Relaxed crystal structures

SrP3 (C2/m), relaxed in r2SCAN:
{"group": "C2/m", "cell": {"a": 11.529, "b": 7.437, "c": 8.611, "beta": 103.8}, "sites": [["Sr", "4i", 0.0424, 0, 0.2401], ["Sr", "4i", 0.2935, 0, 0.7234], ["P", "4i", 0.3277, 0, 0.3395], ["P", "4i", 0.4154, 0, 0.1338], ["P", "8j", 0.0975, 0.2629, 0.5236], ["P", "8j", 0.1513, 0.2475, 0.9869]]}

MgP2 (C2/c), relaxed in r2SCAN:
{"group": "C2/c", "cell": {"a": 11.165, "b": 11.153, "c": 8.973, "beta": 107.72}, "sites": [["Mg", "8f", 0.089, 0.1835, 0.0763], ["Mg", "8f", 0.1747, 0.4422, 0.4384], ["P", "4e", 0, 0.0463, 0.25], ["P", "4e", 0, 0.5743, 0.25], ["P", "8f", 0.0794, 0.3115, 0.6025], ["P", "8f", 0.1577, 0.0679, 0.8791], ["P", "8f", 0.2692, 0.3092, 0.2644]]}
